Relaxed structures from a DFT study of K at the Σ7 (321)[-111] symmetric tilt grain boundary in fcc Au

They can include metastable forms and reference structures, such as a clean host or a free molecule. Learned potentials proposed many of the starting structures, and made any amorphous part.

A periodic cell (Au131K), relaxed in r2SCAN with the first 18 atoms held:
132
Lattice="9.5251 -4.4549 0 2.3813 8.9099 0 0 0 24.8377" pbc="T T T"
Au 8.779 -3.311 0.603
Au 6.398 1.144 0.603
Au 4.017 5.599 0.603
Au 6.603 -1.615 1.002
Au 4.222 2.84 1.002
Au 11.365 2.84 1.002
Au 4.09 -0.271 1.448
Au 1.708 4.184 1.448
Au 8.852 4.184 1.448
Au 7.662 -0.271 23.39
Au 5.28 4.184 23.39
Au 2.899 8.639 23.39
Au 10.175 -1.615 23.836
Au 7.794 2.84 23.836
Au 5.412 7.295 23.836
Au 2.826 1.144 24.235
Au 9.97 1.144 24.235
Au 7.588 5.599 24.235
Au 1.774 1.411 1.999
Au 8.927 1.412 2.002
Au 6.536 5.862 1.993
Au 8.926 -1.369 2.637
Au 6.543 3.09 2.633
Au 4.156 7.549 2.624
Au 6.542 0.203 3.232
Au 11.291 4.647 3.245
Au 4.149 4.654 3.237
Au 6.524 -2.7 3.667
Au 4.147 1.762 3.673
Au 1.768 6.218 3.687
Au 4.145 -1.087 4.224
Au 1.769 3.373 4.249
Au 8.914 3.362 4.253
Au 1.77 0.538 4.806
Au 8.927 0.54 4.813
Au 6.525 4.994 4.812
Au 8.887 -2.34 5.376
Au 6.511 2.136 5.373
Au 4.121 6.59 5.368
Au 6.496 -0.746 5.891
Au 4.116 3.727 5.931
Au 11.265 3.699 5.959
Au 4.125 0.878 6.432
Au 8.879 5.314 6.426
Au 1.759 5.34 6.476
Au 1.739 2.482 6.98
Au 8.896 2.456 7.018
Au 6.483 6.939 6.967
Au 1.733 -0.387 7.529
Au 8.87 -0.405 7.51
Au 6.458 4.041 7.545
Au 8.881 -3.294 8.12
Au 6.489 1.185 8.091
Au 4.095 5.686 8.167
Au 6.467 -1.621 8.621
Au 4.064 2.851 8.718
Au 11.227 2.807 8.842
Au 8.887 4.407 9.121
Au 4.154 0.001 9.178
Au 1.703 4.465 9.204
Au 6.509 5.924 9.648
Au 1.72 1.586 9.699
Au 8.791 1.458 9.765
Au 8.754 -1.346 10.211
Au 4.069 7.782 10.247
Au 6.387 3.057 10.254
Au 8.902 -4.106 11.12
Au 6.516 0.324 11.133
Au 6.397 -2.621 11.374
K 4.087 4.936 11.382
Au 3.995 1.719 11.55
Au 10.818 1.801 11.647
Au 4.062 -1.149 11.731
Au 8.676 3.562 11.741
Au 1.541 3.35 11.751
Au 8.209 -1.296 12.934
Au 3.341 7.645 12.924
Au 5.921 3.173 13.016
Au 8.031 1.446 13.38
Au 0.791 1.462 13.53
Au 5.666 6.098 13.737
Au 3.226 0.136 14.018
Au 10.425 0.148 14.063
Au 3.264 2.983 14.133
Au 8.025 4.686 14.103
Au 5.681 -1.368 14.202
Au 10.32 3.018 14.315
Au 7.937 -3.099 15.121
Au 5.538 1.314 15.086
Au 3.188 5.773 15.065
Au 7.9 -0.25 15.649
Au 0.715 -0.303 15.688
Au 5.478 4.143 15.69
Au 7.908 2.63 16.12
Au 0.775 2.647 16.161
Au 5.487 7.146 16.305
Au 3.099 1.095 16.7
Au 10.258 1.086 16.717
Au 7.844 5.547 16.746
Au 5.477 -0.536 17.24
Au 3.077 3.917 17.239
Au 10.202 3.92 17.252
Au 7.843 -2.105 17.849
Au 5.462 2.322 17.846
Au 3.057 6.785 17.871
Au 0.682 0.757 18.381
Au 7.836 0.755 18.37
Au 5.439 5.19 18.403
Au 10.207 -0.84 18.91
Au 7.817 3.605 18.91
Au 3.055 -0.825 18.963
Au 3.041 2.048 19.44
Au 5.416 -2.406 19.452
Au 10.174 2.046 19.45
Au 5.44 0.466 20.016
Au 3.049 4.92 20.028
Au 10.192 4.923 20.01
Au 7.796 -1.139 20.589
Au 5.414 3.309 20.594
Au 3.027 7.774 20.6
Au 0.632 1.714 21.162
Au 7.777 1.708 21.165
Au 5.392 6.16 21.178
Au 3.018 0.172 21.611
Au 10.16 0.161 21.599
Au 7.781 4.618 21.599
Au 5.382 -1.394 22.193
Au 3 3.062 22.195
Au 10.142 3.063 22.193
Au 7.748 -3.054 22.833
Au 5.369 1.401 22.836
Au 2.98 5.856 22.843

A periodic cell (Au131K), relaxed in r2SCAN with the first 18 atoms held:
132
Lattice="9.5251 -4.4549 0 2.3813 8.9099 0 0 0 24.8377" pbc="T T T"
Au 8.779 -3.311 0.603
Au 6.398 1.144 0.603
Au 4.017 5.599 0.603
Au 6.603 -1.615 1.002
Au 4.222 2.84 1.002
Au 11.365 2.84 1.002
Au 4.09 -0.271 1.448
Au 1.708 4.184 1.448
Au 8.852 4.184 1.448
Au 7.662 -0.271 23.39
Au 5.28 4.184 23.39
Au 2.899 8.639 23.39
Au 10.175 -1.615 23.836
Au 7.794 2.84 23.836
Au 5.412 7.295 23.836
Au 2.826 1.144 24.235
Au 9.97 1.144 24.235
Au 7.588 5.599 24.235
Au 1.796 1.401 1.994
Au 8.944 1.392 1.999
Au 6.557 5.851 1.99
Au 8.964 -1.398 2.65
Au 6.579 3.056 2.635
Au 4.194 7.511 2.634
Au 6.608 0.165 3.227
Au 4.216 4.617 3.231
Au 11.362 4.625 3.231
Au 6.605 -2.743 3.659
Au 4.221 1.713 3.658
Au 1.841 6.163 3.67
Au 4.242 -1.15 4.217
Au 1.866 3.317 4.242
Au 9.011 3.3 4.22
Au 1.885 0.461 4.79
Au 9.048 0.461 4.831
Au 6.648 4.915 4.791
Au 9.035 -2.402 5.394
Au 6.644 2.053 5.367
Au 4.251 6.494 5.379
Au 6.675 -0.832 5.876
Au 4.284 3.627 5.907
Au 11.437 3.615 5.899
Au 4.284 0.748 6.403
Au 9.065 5.202 6.397
Au 1.919 5.223 6.479
Au 6.678 6.781 6.936
Au 1.935 2.34 6.952
Au 9.096 2.357 6.95
Au 1.926 -0.549 7.546
Au 9.119 -0.538 7.619
Au 6.705 3.94 7.551
Au 6.721 1.077 8.041
Au 9.111 -3.373 8.102
Au 4.338 5.552 8.129
Au 6.754 -1.797 8.545
Au 4.37 2.634 8.607
Au 2.046 7.11 8.747
Au 4.361 -0.302 9.095
Au 9.169 4.25 9.113
Au 2.029 4.205 9.205
Au 2.016 1.285 9.652
Au 9.209 1.433 9.668
Au 6.8 5.81 9.734
Au 6.855 2.982 10.338
Au 9.389 -1.315 10.649
Au 4.429 7.446 10.563
Au 6.996 0.143 10.701
Au 9.228 -4.257 10.835
Au 4.504 4.579 10.753
Au 6.913 -2.714 11.211
Au 4.649 1.471 11.206
Au 4.627 -1.245 11.846
Au 9.145 3.542 11.824
Au 2.414 2.85 11.86
K 1.859 5.861 11.883
Au 5.325 3.352 13.045
Au 7.51 -0.906 13.147
Au 3.334 8.207 13.102
Au 5.156 6.142 13.243
Au 9.808 -2.503 13.331
Au 7.686 1.853 13.398
Au 3.307 0.613 13.617
Au 7.669 4.765 13.899
Au 9.907 0.231 14.209
Au 10.079 3.148 14.433
Au 2.817 3.242 14.542
Au 5.14 -1.36 14.563
Au 2.847 6.018 15.026
Au 7.603 -2.982 15.052
Au 5.387 1.53 15.136
Au 5.264 4.451 15.636
Au 0.459 -0.044 15.688
Au 7.599 -0.086 15.802
Au 5.192 7.289 16.063
Au 10.011 -1.733 16.226
Au 7.688 2.825 16.174
Au 2.909 1.176 16.604
Au 7.644 5.659 16.72
Au 10.061 1.237 16.814
Au 5.222 -0.406 17.301
Au 2.897 4.045 17.27
Au 10.021 4.065 17.3
Au 5.282 2.476 17.834
Au 2.925 6.911 17.846
Au 7.653 -2.015 17.878
Au 0.542 0.846 18.41
Au 7.673 0.874 18.439
Au 5.291 5.323 18.369
Au 10.065 -0.751 18.93
Au 2.907 -0.745 18.894
Au 7.674 3.719 18.924
Au 2.921 2.11 19.424
Au 5.28 -2.329 19.466
Au 10.071 2.139 19.497
Au 5.32 0.541 20.025
Au 2.952 4.981 20.015
Au 10.09 4.997 20.048
Au 7.706 -1.083 20.605
Au 5.323 3.368 20.587
Au 2.952 7.822 20.599
Au 0.57 1.761 21.165
Au 7.703 1.764 21.179
Au 5.32 6.209 21.162
Au 2.953 0.197 21.597
Au 10.101 0.195 21.611
Au 7.71 4.655 21.608
Au 5.343 -1.359 22.206
Au 2.968 3.088 22.196
Au 10.11 3.097 22.218
Au 5.342 1.411 22.847
Au 2.968 5.863 22.839
Au 7.726 -3.04 22.851

A periodic cell (Au131K), relaxed in r2SCAN with the first 18 atoms held:
132
Lattice="9.5251 -4.4549 0 2.3813 8.9099 0 0 0 24.8377" pbc="T T T"
Au 8.779 -3.311 0.603
Au 6.398 1.144 0.603
Au 4.017 5.599 0.603
Au 6.603 -1.615 1.002
Au 4.222 2.84 1.002
Au 11.365 2.84 1.002
Au 4.09 -0.271 1.448
Au 1.708 4.184 1.448
Au 8.852 4.184 1.448
Au 7.662 -0.271 23.39
Au 5.28 4.184 23.39
Au 2.899 8.639 23.39
Au 10.175 -1.615 23.836
Au 7.794 2.84 23.836
Au 5.412 7.295 23.836
Au 2.826 1.144 24.235
Au 9.97 1.144 24.235
Au 7.588 5.599 24.235
Au 1.798 1.406 2.003
Au 8.928 1.4 1.981
Au 6.551 5.856 2
Au 8.954 -1.387 2.64
Au 6.564 3.071 2.644
Au 4.193 7.526 2.648
Au 6.581 0.184 3.237
Au 4.204 4.63 3.248
Au 11.361 4.643 3.239
Au 6.585 -2.713 3.665
Au 4.202 1.738 3.687
Au 1.827 6.189 3.659
Au 4.223 -1.106 4.239
Au 8.987 3.346 4.209
Au 1.846 3.339 4.253
Au 1.873 0.508 4.834
Au 9.007 0.513 4.776
Au 6.617 4.953 4.817
Au 9.004 -2.358 5.39
Au 6.599 2.088 5.393
Au 4.226 6.543 5.386
Au 6.643 -0.776 5.913
Au 11.408 3.671 5.904
Au 4.248 3.662 5.958
Au 1.873 5.269 6.43
Au 9.022 5.286 6.403
Au 4.25 0.833 6.482
Au 9.026 2.435 6.911
Au 6.653 6.882 6.947
Au 1.889 2.411 7.01
Au 1.895 -0.473 7.603
Au 9.039 -0.434 7.564
Au 6.65 3.986 7.58
Au 9.067 -3.28 8.119
Au 6.658 1.134 8.138
Au 4.33 5.625 8.107
Au 1.957 7.156 8.631
Au 6.693 -1.696 8.676
Au 4.354 2.716 8.79
Au 1.995 4.282 9.131
Au 9.091 4.382 9.092
Au 4.333 -0.184 9.182
Au 9.024 1.578 9.607
Au 1.931 1.414 9.74
Au 6.697 5.95 9.708
Au 6.726 3.246 10.454
Au 4.428 7.63 10.622
K 9.103 -1.241 10.69
Au 11.5 4.584 10.788
Au 6.677 0.525 10.946
Au 4.405 4.821 10.855
Au 1.857 6.017 11.316
Au 6.615 -3.022 11.424
Au 4.103 1.464 11.489
Au 4.636 -1.204 11.921
Au 9.238 3.198 11.862
Au 2.289 3.375 11.955
Au 5.393 3.348 12.996
Au 2.92 7.868 13.057
Au 7.429 -1.09 13.156
Au 5.177 6.166 13.327
Au 9.979 -2.685 13.4
Au 7.611 1.675 13.428
Au 2.939 0.248 13.828
Au 10.038 0.174 13.789
Au 7.739 4.693 13.826
Au 10.029 2.984 14.519
Au 5.117 -1.471 14.636
Au 2.908 3.008 14.584
Au 7.656 -3.095 15.048
Au 5.268 1.38 15.047
Au 2.858 5.817 14.996
Au 5.295 4.333 15.623
Au 0.51 -0.128 15.676
Au 7.669 -0.119 15.729
Au 10.023 -1.723 16.147
Au 7.648 2.737 16.124
Au 5.181 7.159 16.143
Au 2.908 1.091 16.716
Au 10.071 1.106 16.705
Au 7.674 5.55 16.724
Au 5.279 -0.478 17.299
Au 2.916 3.974 17.275
Au 10.048 3.965 17.275
Au 7.68 -2.073 17.824
Au 5.308 2.392 17.809
Au 2.906 6.834 17.828
Au 0.545 0.799 18.387
Au 7.699 0.812 18.405
Au 5.308 5.25 18.373
Au 2.922 -0.812 18.912
Au 10.074 -0.805 18.91
Au 7.69 3.651 18.909
Au 2.936 2.074 19.449
Au 5.309 -2.381 19.458
Au 10.076 2.078 19.458
Au 5.337 0.501 20.017
Au 2.96 4.946 20.013
Au 10.101 4.952 20.017
Au 7.717 -1.122 20.586
Au 5.337 3.335 20.58
Au 2.954 7.788 20.587
Au 0.573 1.731 21.159
Au 7.715 1.732 21.169
Au 5.332 6.183 21.161
Au 2.959 0.174 21.601
Au 10.105 0.173 21.602
Au 7.722 4.63 21.603
Au 5.352 -1.376 22.199
Au 2.972 3.076 22.198
Au 10.115 3.079 22.201
Au 7.731 -3.05 22.838
Au 5.348 1.405 22.839
Au 2.967 5.858 22.835

A periodic cell (Au131K), relaxed in r2SCAN with the first 18 atoms held:
132
Lattice="9.5251 -4.4549 0 2.3813 8.9099 0 0 0 24.8377" pbc="T T T"
Au 8.779 -3.311 0.603
Au 6.398 1.144 0.603
Au 4.017 5.599 0.603
Au 6.603 -1.615 1.002
Au 4.222 2.84 1.002
Au 11.365 2.84 1.002
Au 4.09 -0.271 1.448
Au 1.708 4.184 1.448
Au 8.852 4.184 1.448
Au 7.662 -0.271 23.39
Au 5.28 4.184 23.39
Au 2.899 8.639 23.39
Au 10.175 -1.615 23.836
Au 7.794 2.84 23.836
Au 5.412 7.295 23.836
Au 2.826 1.144 24.235
Au 9.97 1.144 24.235
Au 7.588 5.599 24.235
Au 1.775 1.391 1.986
Au 8.915 1.388 1.984
Au 6.546 5.85 1.995
Au 8.934 -1.395 2.637
Au 6.553 3.062 2.625
Au 4.174 7.511 2.628
Au 6.552 0.147 3.241
Au 4.169 4.611 3.225
Au 11.299 4.605 3.216
Au 4.169 1.7 3.643
Au 6.548 -2.751 3.661
Au 1.773 6.148 3.656
Au 4.185 -1.168 4.237
Au 1.79 3.294 4.225
Au 8.93 3.277 4.226
Au 8.935 0.447 4.824
Au 1.787 0.453 4.776
Au 6.565 4.912 4.802
Au 8.918 -2.418 5.362
Au 6.557 2.038 5.355
Au 4.163 6.493 5.355
Au 6.579 -0.846 5.938
Au 4.165 3.605 5.882
Au 11.289 3.596 5.867
Au 4.178 0.74 6.36
Au 1.774 5.191 6.4
Au 8.939 5.189 6.391
Au 1.759 2.317 6.95
Au 8.91 2.271 7.045
Au 6.591 6.787 6.993
Au 1.788 -0.53 7.486
Au 6.558 3.924 7.521
Au 8.951 -0.555 7.659
Au 8.908 -3.451 8.077
Au 6.585 1.056 8.12
Au 4.232 5.515 8.06
Au 4.144 2.598 8.557
Au 11.238 2.589 8.574
Au 6.574 -1.71 8.696
Au 4.193 -0.171 9.092
Au 1.877 4.253 9.06
Au 8.886 4.289 9.075
Au 1.733 1.293 9.704
Au 6.555 5.876 9.812
Au 6.358 2.974 10.176
Au 3.976 7.398 10.172
Au 8.821 -2.056 10.477
K 8.891 1.153 10.493
Au 11.027 4.095 10.947
Au 4.192 4.676 10.886
Au 3.873 1.884 11.369
Au 6.239 -2.103 11.464
Au 1.596 3.42 11.646
Au 3.788 -0.904 11.722
Au 8.367 4.054 11.742
Au 2.157 6.046 12.085
Au 6.122 0.638 12.234
Au 5.743 3.366 12.913
Au 3.573 8.209 12.872
Au 8.179 -0.989 12.988
Au 5.376 6.055 13.433
Au 0.769 1.857 13.676
Au 8.132 1.963 13.652
Au 10.436 3.529 13.779
Au 3.308 0.559 14.028
Au 10.322 0.312 14.108
Au 5.475 -1.297 14.337
Au 3.225 3.337 14.278
Au 7.86 4.805 14.256
Au 3.033 6.088 15.044
Au 7.823 -2.91 15.136
Au 5.573 1.587 15.146
Au 0.635 -0.076 15.67
Au 7.835 -0.065 15.69
Au 5.409 4.418 15.717
Au 5.461 7.332 16.066
Au 10.187 -1.621 16.294
Au 7.849 2.829 16.332
Au 3.033 1.269 16.718
Au 10.203 1.278 16.74
Au 7.781 5.746 16.83
Au 5.402 -0.347 17.239
Au 3.014 4.096 17.236
Au 10.176 4.086 17.28
Au 3.048 6.94 17.815
Au 7.771 -1.968 17.888
Au 5.385 2.503 17.877
Au 0.636 0.871 18.41
Au 7.781 0.871 18.428
Au 5.388 5.359 18.407
Au 3.021 -0.716 18.882
Au 10.163 -0.717 18.962
Au 7.777 3.751 18.981
Au 5.37 -2.273 19.501
Au 2.993 2.15 19.455
Au 10.152 2.155 19.463
Au 5.392 0.564 20.026
Au 3.02 5.014 20.016
Au 10.164 5.017 20.05
Au 7.767 -1.063 20.619
Au 5.379 3.39 20.608
Au 3.011 7.838 20.581
Au 0.613 1.762 21.179
Au 7.752 1.774 21.177
Au 5.364 6.232 21.171
Au 2.996 0.208 21.594
Au 10.146 0.214 21.613
Au 7.755 4.673 21.625
Au 5.361 -1.35 22.222
Au 2.984 3.094 22.201
Au 10.134 3.094 22.205
Au 7.743 -3.038 22.849
Au 5.358 1.418 22.847
Au 2.983 5.873 22.838

A periodic cell (Au131K), relaxed in r2SCAN with the first 18 atoms held:
132
Lattice="9.5251 -4.4549 0 2.3813 8.9099 0 0 0 24.8377" pbc="T T T"
Au 8.779 -3.311 0.603
Au 6.398 1.144 0.603
Au 4.017 5.599 0.603
Au 6.603 -1.615 1.002
Au 4.222 2.84 1.002
Au 11.365 2.84 1.002
Au 4.09 -0.271 1.448
Au 1.708 4.184 1.448
Au 8.852 4.184 1.448
Au 7.662 -0.271 23.39
Au 5.28 4.184 23.39
Au 2.899 8.639 23.39
Au 10.175 -1.615 23.836
Au 7.794 2.84 23.836
Au 5.412 7.295 23.836
Au 2.826 1.144 24.235
Au 9.97 1.144 24.235
Au 7.588 5.599 24.235
Au 1.788 1.4 1.978
Au 8.953 1.402 2.011
Au 6.564 5.859 1.998
Au 6.585 3.068 2.634
Au 4.197 7.521 2.64
Au 8.963 -1.389 2.652
Au 6.615 0.173 3.231
Au 4.229 4.637 3.228
Au 11.37 4.642 3.235
Au 4.228 1.72 3.646
Au 6.611 -2.726 3.669
Au 1.853 6.199 3.688
Au 4.248 -1.128 4.238
Au 1.874 3.346 4.218
Au 9.039 3.337 4.238
Au 1.899 0.518 4.768
Au 9.065 0.502 4.831
Au 6.665 4.943 4.81
Au 6.678 2.085 5.348
Au 9.051 -2.353 5.409
Au 4.261 6.52 5.372
Au 6.689 -0.797 5.892
Au 4.3 3.612 5.89
Au 11.475 3.695 5.973
Au 4.341 0.825 6.425
Au 9.098 5.265 6.426
Au 1.95 5.288 6.484
Au 1.954 2.408 6.938
Au 9.125 2.443 6.976
Au 6.715 6.809 6.975
Au 2.01 -0.486 7.445
Au 9.118 -0.358 7.605
Au 6.7 3.925 7.56
Au 4.377 5.488 8.04
Au 6.64 1.13 8.076
Au 9.083 -3.187 8.174
Au 6.731 -1.684 8.607
Au 4.454 2.71 8.876
Au 8.99 4.367 9.103
Au 4.331 -0.274 9.169
Au 2.023 4.176 9.165
K 2.159 7.245 9.175
Au 2.059 1.33 9.565
Au 8.867 1.603 9.688
Au 6.572 5.88 9.789
Au 9.176 -1.044 10.523
Au 6.661 3.173 10.641
Au 6.695 0.264 10.865
Au 4.135 5.05 10.881
Au 9.375 -3.751 11.053
Au 2.217 -0.978 11.108
Au 6.858 -2.786 11.184
Au 4.248 1.287 11.55
Au 10.818 1.122 11.655
Au 2.228 3.059 11.847
Au 9.336 3.46 11.815
Au 4.734 -1.454 12.062
Au 5.157 3.451 12.955
Au 2.565 7.686 12.956
Au 7.647 -1.046 13.107
Au 7.5 1.822 13.255
Au 5.011 6.225 13.402
Au 9.959 -2.716 13.559
Au 7.601 4.824 13.687
Au 2.855 0.195 13.839
Au 9.949 0.175 14.085
Au 9.817 3.031 14.537
Au 2.83 3.037 14.556
Au 5.219 -1.382 14.702
Au 5.202 1.438 14.973
Au 7.557 -3.075 15.052
Au 2.759 5.854 15.073
Au 0.431 -0.183 15.631
Au 5.213 4.366 15.617
Au 7.584 -0.065 15.714
Au 7.526 2.76 16.093
Au 5.179 7.191 16.138
Au 9.957 -1.755 16.23
Au 2.857 1.1 16.689
Au 7.602 5.549 16.719
Au 9.977 1.15 16.782
Au 5.228 -0.435 17.332
Au 2.85 3.98 17.281
Au 9.982 3.993 17.276
Au 7.609 -2.054 17.835
Au 5.244 2.415 17.792
Au 2.862 6.855 17.836
Au 0.499 0.798 18.382
Au 7.638 0.827 18.418
Au 5.256 5.267 18.37
Au 2.877 -0.801 18.913
Au 10.026 -0.797 18.937
Au 7.639 3.66 18.905
Au 2.895 2.076 19.441
Au 5.262 -2.372 19.464
Au 10.031 2.098 19.48
Au 5.298 0.518 20.033
Au 2.924 4.956 20.017
Au 10.065 4.964 20.02
Au 7.682 -1.116 20.594
Au 5.304 3.344 20.574
Au 2.924 7.797 20.587
Au 0.549 1.736 21.163
Au 7.688 1.741 21.175
Au 5.306 6.188 21.164
Au 2.933 0.178 21.602
Au 10.084 0.178 21.61
Au 7.698 4.633 21.601
Au 5.338 -1.37 22.206
Au 2.962 3.08 22.194
Au 10.105 3.088 22.208
Au 7.721 -3.049 22.843
Au 5.338 1.408 22.845
Au 2.961 5.859 22.841

A periodic cell (Au131K), relaxed in r2SCAN with the first 18 atoms held:
132
Lattice="9.5251 -4.4549 0 2.3813 8.9099 0 0 0 24.8377" pbc="T T T"
Au 8.779 -3.311 0.603
Au 6.398 1.144 0.603
Au 4.017 5.599 0.603
Au 6.603 -1.615 1.002
Au 4.222 2.84 1.002
Au 11.365 2.84 1.002
Au 4.09 -0.271 1.448
Au 1.708 4.184 1.448
Au 8.852 4.184 1.448
Au 7.662 -0.271 23.39
Au 5.28 4.184 23.39
Au 2.899 8.639 23.39
Au 10.175 -1.615 23.836
Au 7.794 2.84 23.836
Au 5.412 7.295 23.836
Au 2.826 1.144 24.235
Au 9.97 1.144 24.235
Au 7.588 5.599 24.235
Au 1.798 1.409 1.974
Au 8.921 1.415 1.977
Au 6.562 5.87 1.997
Au 8.938 -1.359 2.611
Au 6.567 3.09 2.642
Au 4.2 7.532 2.637
Au 6.574 0.211 3.23
Au 4.229 4.666 3.237
Au 11.353 4.675 3.2
Au 1.825 6.225 3.598
Au 6.589 -2.692 3.669
Au 4.219 1.77 3.668
Au 4.237 -1.084 4.242
Au 1.853 3.361 4.175
Au 8.985 3.383 4.214
Au 1.885 0.535 4.758
Au 8.99 0.549 4.76
Au 6.665 4.997 4.827
Au 8.996 -2.312 5.347
Au 6.615 2.144 5.397
Au 4.279 6.577 5.402
Au 11.418 3.744 5.808
Au 6.653 -0.735 5.895
Au 4.3 3.754 5.91
Au 1.891 5.337 6.256
Au 4.283 0.865 6.428
Au 9.059 5.329 6.468
Au 1.906 2.476 6.857
Au 9.029 2.48 6.92
Au 4.331 -1.994 6.977
Au 1.935 -0.386 7.522
Au 9.085 -0.389 7.487
Au 6.737 4.046 7.637
Au 9.089 -3.258 8.087
Au 6.701 1.234 8.13
Au 4.469 5.758 8.219
Au 1.953 7.276 8.415
Au 6.786 -1.591 8.649
Au 4.378 2.803 8.555
Au 2.078 4.47 8.94
Au 4.283 -0.173 9.148
Au 9.228 4.313 9.208
Au 9.286 1.452 9.623
Au 1.989 1.698 9.558
Au 7.025 5.975 9.711
Au 9.137 -1.341 10.282
Au 4.982 4.496 10.717
Au 3.245 6.607 10.669
Au 7.041 0.408 10.809
Au 9.33 -4.017 10.941
Au 4.57 1.683 11.149
Au 7.39 3.223 11.092
Au 2.522 -0.185 11.44
Au 9.061 5.49 11.762
Au 5.039 -1.171 11.856
Au 10.044 2.762 11.889
K 2.173 3.998 11.953
Au 7.897 -1.241 12.887
Au 5.367 6.152 13.108
Au 5.314 3.293 13.156
Au 2.939 7.647 13.168
Au 7.77 1.599 13.375
Au 0.6 1.609 13.489
Au 7.714 4.521 13.988
Au 2.984 0.07 14.121
Au 9.991 0.072 14.278
Au 5.288 -1.585 14.538
Au 10.07 2.913 14.643
Au 2.944 2.846 14.694
Au 7.685 -3.155 15.004
Au 5.351 1.267 15.036
Au 2.948 5.657 15.077
Au 7.602 -0.301 15.663
Au 5.325 4.213 15.724
Au 2.914 8.633 15.76
Au 7.678 2.575 16.168
Au 5.284 7 16.168
Au 10.061 -1.901 16.26
Au 7.709 5.46 16.743
Au 2.948 0.956 16.832
Au 10.086 1.048 16.887
Au 5.289 -0.591 17.292
Au 10.061 3.921 17.321
Au 2.929 3.9 17.36
Au 7.693 -2.147 17.839
Au 5.319 2.287 17.849
Au 2.958 6.763 17.89
Au 7.693 0.713 18.399
Au 5.337 5.162 18.423
Au 0.562 0.713 18.458
Au 7.7 3.565 18.933
Au 2.953 -0.906 18.976
Au 10.079 -0.887 18.973
Au 5.333 -2.449 19.472
Au 2.947 2.017 19.492
Au 10.081 2.044 19.52
Au 5.353 0.437 20.027
Au 10.108 4.916 20.047
Au 2.97 4.91 20.061
Au 7.722 -1.164 20.602
Au 5.347 3.279 20.606
Au 2.966 7.747 20.628
Au 0.579 1.693 21.203
Au 7.717 1.689 21.181
Au 5.345 6.137 21.191
Au 2.976 0.151 21.623
Au 10.106 0.15 21.622
Au 7.728 4.599 21.612
Au 5.357 -1.395 22.207
Au 2.978 3.062 22.213
Au 10.116 3.074 22.224
Au 5.35 1.391 22.849
Au 7.722 -3.053 22.857
Au 2.963 5.847 22.863

A periodic cell (Au131K), relaxed in r2SCAN with the first 18 atoms held:
132
Lattice="9.5251 -4.4549 0 2.3813 8.9099 0 0 0 24.8377" pbc="T T T"
Au 8.779 -3.311 0.603
Au 6.398 1.144 0.603
Au 4.017 5.599 0.603
Au 6.603 -1.615 1.002
Au 4.222 2.84 1.002
Au 11.365 2.84 1.002
Au 4.09 -0.271 1.448
Au 1.708 4.184 1.448
Au 8.852 4.184 1.448
Au 7.662 -0.271 23.39
Au 5.28 4.184 23.39
Au 2.899 8.639 23.39
Au 10.175 -1.615 23.836
Au 7.794 2.84 23.836
Au 5.412 7.295 23.836
Au 2.826 1.144 24.235
Au 9.97 1.144 24.235
Au 7.588 5.599 24.235
Au 1.781 1.407 1.994
Au 8.92 1.402 1.999
Au 6.553 5.852 2.003
Au 8.937 -1.384 2.645
Au 4.175 7.529 2.615
Au 6.561 3.071 2.651
Au 6.559 0.184 3.237
Au 4.185 4.635 3.244
Au 11.311 4.64 3.242
Au 1.791 6.204 3.623
Au 6.555 -2.723 3.682
Au 4.18 1.747 3.676
Au 4.184 -1.122 4.225
Au 1.805 3.342 4.233
Au 8.95 3.34 4.267
Au 1.812 0.489 4.778
Au 8.963 0.511 4.808
Au 6.581 4.954 4.83
Au 8.939 -2.361 5.396
Au 6.566 2.093 5.404
Au 4.183 6.573 5.357
Au 6.562 -0.782 5.901
Au 4.166 3.679 5.942
Au 11.326 3.698 5.934
Au 4.182 0.798 6.42
Au 1.815 5.316 6.385
Au 8.971 5.273 6.475
Au 1.819 2.38 6.959
Au 8.981 2.396 7.044
Au 6.633 6.879 6.977
Au 8.923 -0.426 7.548
Au 1.76 -0.441 7.566
Au 6.584 3.978 7.571
Au 4.266 5.636 8.034
Au 6.598 1.103 8.136
Au 8.963 -3.171 8.184
Au 4.259 2.672 8.625
Au 11.231 2.895 8.713
Au 6.539 -1.689 8.753
Au 4.146 -0.159 9.142
Au 8.893 4.389 9.194
K 1.869 4.363 9.263
Au 8.853 1.451 9.833
Au 6.479 5.882 9.78
Au 1.757 1.324 9.857
Au 4.022 7.379 10.295
Au 6.473 3.122 10.401
Au 8.866 -1.396 10.473
Au 6.564 0.295 11.004
Au 11.317 4.728 11.009
Au 4.236 4.777 11.192
Au 4.106 1.715 11.325
Au 6.342 -2.749 11.49
Au 11.097 1.656 11.697
Au 4.132 -1.048 11.8
Au 8.965 3.411 11.809
Au 1.932 3.272 11.982
Au 3.32 7.767 12.962
Au 7.86 -1.118 13.052
Au 5.537 3.242 13.079
Au 0.429 1.549 13.407
Au 7.742 1.628 13.467
Au 5.398 6.045 13.516
Au 3.07 0.391 13.903
Au 10.181 0.226 13.987
Au 7.832 4.692 13.97
Au 5.349 -1.385 14.398
Au 10.187 3.071 14.385
Au 3.032 3.109 14.554
Au 7.721 -3.061 15.113
Au 5.391 1.371 15.129
Au 2.989 5.881 15.083
Au 0.61 -0.189 15.642
Au 7.741 -0.183 15.704
Au 5.389 4.279 15.725
Au 10.133 -1.757 16.115
Au 5.388 7.194 16.142
Au 7.782 2.714 16.153
Au 2.977 1.119 16.714
Au 10.134 1.123 16.713
Au 7.746 5.587 16.726
Au 5.357 -0.494 17.283
Au 2.971 3.984 17.301
Au 10.129 3.961 17.261
Au 3.002 6.852 17.838
Au 7.761 -2.075 17.852
Au 5.375 2.384 17.862
Au 0.607 0.801 18.368
Au 7.754 0.8 18.395
Au 5.374 5.261 18.407
Au 2.986 -0.798 18.915
Au 10.127 -0.807 18.91
Au 7.756 3.652 18.913
Au 10.13 2.076 19.447
Au 5.363 -2.378 19.463
Au 2.975 2.075 19.455
Au 5.381 0.494 20.027
Au 10.149 4.946 20.018
Au 3 4.954 20.024
Au 7.756 -1.121 20.592
Au 5.374 3.336 20.599
Au 2.992 7.795 20.587
Au 0.601 1.729 21.162
Au 7.747 1.731 21.165
Au 5.362 6.188 21.17
Au 2.986 0.178 21.603
Au 10.131 0.176 21.601
Au 7.753 4.63 21.603
Au 5.367 -1.38 22.203
Au 2.984 3.076 22.199
Au 10.13 3.073 22.197
Au 7.739 -3.051 22.837
Au 5.357 1.404 22.841
Au 2.974 5.862 22.839
